Relaxed structures: P42/mnm TaO2(100) on Pnma LaBO3(100)

3 cells of TaO2(100) on 1 of LaBO3(100), with [010] along [010]; the film is strained by +3.2% and −3.8% in the plane and −0.4% along its normal. The learned potential PET-MAD placed the film on the substrate, for up to three pairs of terminations. DFT then relaxed up to 6 Å on each side of the interface, with the rest of the substrate held and the rest of the film rigid, and the same atoms of each slab alone.

The interface (14 B, 14 La, 72 O and 15 Ta atoms), relaxed in r2SCAN+rVV10:
115
Lattice="5.1083 0 0 0 8.2355 0 0 0 46.08" pbc="T T F"
B 1.278 2.047 6.733
O 1.281 0.693 6.761
O 0.103 2.777 6.85
O 2.453 2.778 6.859
La 3.827 0.894 7.566
La 1.278 4.703 7.725
O 3.832 4.757 8.531
B 3.833 6.138 8.524
O 2.645 6.813 8.46
O 5.024 6.809 8.462
O 0.087 1.466 9.588
O 2.465 1.466 9.593
B 1.276 2.144 9.561
O 1.278 3.523 9.691
La 1.278 7.559 10.399
La 3.831 3.436 10.57
O 2.646 5.583 11.433
O 5.015 5.58 11.433
O 3.833 7.643 11.37
B 3.831 6.281 11.456
B 1.277 1.966 12.44
O 1.277 0.598 12.526
O 0.091 2.663 12.464
O 2.463 2.663 12.464
La 3.831 0.696 13.444
La 1.277 4.814 13.365
O 3.831 4.716 14.283
O 2.645 6.781 14.345
O 5.018 6.781 14.345
B 3.831 6.084 14.368
B 1.277 2.151 15.343
O 0.091 1.454 15.367
O 2.463 1.454 15.367
O 1.277 3.519 15.429
La 3.831 3.421 16.347
La 1.277 7.539 16.268
O 2.645 5.572 17.248
O 5.018 5.572 17.248
O 3.831 7.637 17.186
B 3.831 6.269 17.271
B 1.277 1.966 18.247
O 1.277 0.598 18.332
O 0.091 2.663 18.27
O 2.463 2.663 18.27
La 3.831 0.696 19.25
La 1.277 4.814 19.171
O 3.831 4.716 20.089
B 3.831 6.084 20.174
O 2.645 6.781 20.151
O 5.018 6.781 20.151
O 2.44 1.436 21.194
O 0.067 1.493 21.178
B 1.27 2.152 21.17
O 1.306 3.525 21.256
La 3.813 3.458 22.128
La 1.282 7.489 22.088
O 4.944 5.493 22.962
O 3.911 7.662 23.032
O 2.579 5.667 23.316
B 3.857 6.293 23.463
O 0.189 2.636 24.041
B 1.39 1.944 24.109
O 1.365 0.576 24.183
O 2.564 2.646 24.185
La 1.065 4.761 24.904
La 4.02 0.7 24.987
O 4.221 6.384 25.084
B 3.446 6.272 26.244
O 2.963 5.068 26.647
O 2.977 7.477 26.741
O 0.969 3.345 26.918
O 0.573 0.797 26.981
O 0.583 6.138 27.205
Ta 1.431 7.672 28.095
Ta 1.523 4.729 28.224
Ta 1.214 2.078 28.452
O 2.6 0.737 29.119
O 2.663 3.374 29.147
O 2.485 6.216 29.162
O 0.035 4.778 29.52
O 0.021 7.601 29.492
O 4.934 2.081 29.683
Ta 3.995 6.205 30.593
Ta 3.95 0.546 30.69
Ta 3.954 3.606 30.717
O 2.911 2.077 31.634
O 2.829 4.852 31.72
O 2.828 7.546 31.721
O 0.298 0.708 32.02
O 0.298 3.438 32.028
O 0.31 6.195 32.043
Ta 1.391 2.075 33.114
Ta 1.391 4.821 33.114
Ta 1.391 7.566 33.114
O 2.482 0.703 34.235
O 2.482 3.448 34.235
O 2.482 6.193 34.235
O 5.084 2.069 34.551
O 5.084 4.814 34.551
O 5.084 7.559 34.551
Ta 3.926 0.698 35.56
Ta 3.926 3.443 35.56
Ta 3.926 6.188 35.56
O 2.828 2.07 36.714
O 2.828 4.815 36.714
O 2.828 7.561 36.714
O 0.117 0.705 37.147
O 0.117 3.45 37.147
O 0.117 6.196 37.147
Ta 1.382 2.079 37.951
Ta 1.382 4.824 37.951
Ta 1.382 7.569 37.951
O 1.675 0.706 39.291
O 1.675 3.451 39.291
O 1.675 6.196 39.291

The strained slab of P42/mnm TaO2(100) alone (30 O and 15 Ta atoms), relaxed in r2SCAN+rVV10:
45
Lattice="5.1083 0 0 0 8.2355 0 0 0 25.6" pbc="T T F"
O 1.242 0.739 6.634
O 1.236 3.325 6.635
O 0.834 6.15 6.878
Ta 1.5 4.673 7.9
Ta 1.502 7.627 7.901
Ta 1.373 2.031 8.173
O 2.776 6.149 8.596
O 2.745 0.678 8.863
O 2.745 3.386 8.861
O 0.112 4.73 9.221
O 0.112 7.568 9.222
O 5.008 2.031 9.351
Ta 4.058 6.149 10.287
Ta 4.025 0.51 10.413
Ta 4.024 3.553 10.412
O 2.997 2.032 11.357
O 2.881 4.813 11.398
O 2.881 7.485 11.398
O 0.38 0.668 11.726
O 0.38 3.395 11.726
O 0.38 6.149 11.732
Ta 1.463 2.032 12.818
Ta 1.463 4.777 12.818
Ta 1.463 7.522 12.818
O 2.554 0.659 13.94
O 2.554 3.405 13.94
O 2.554 6.15 13.94
O 0.048 2.026 14.256
O 0.048 4.771 14.256
O 0.048 7.516 14.256
Ta 3.998 0.655 15.265
Ta 3.998 3.4 15.265
Ta 3.998 6.145 15.265
O 2.9 2.027 16.419
O 2.9 4.772 16.419
O 2.9 7.517 16.419
O 0.189 0.662 16.852
O 0.189 3.407 16.852
O 0.189 6.152 16.852
Ta 1.455 2.035 17.656
Ta 1.455 4.781 17.656
Ta 1.455 7.526 17.656
O 1.747 0.662 18.995
O 1.747 3.408 18.995
O 1.747 6.153 18.995
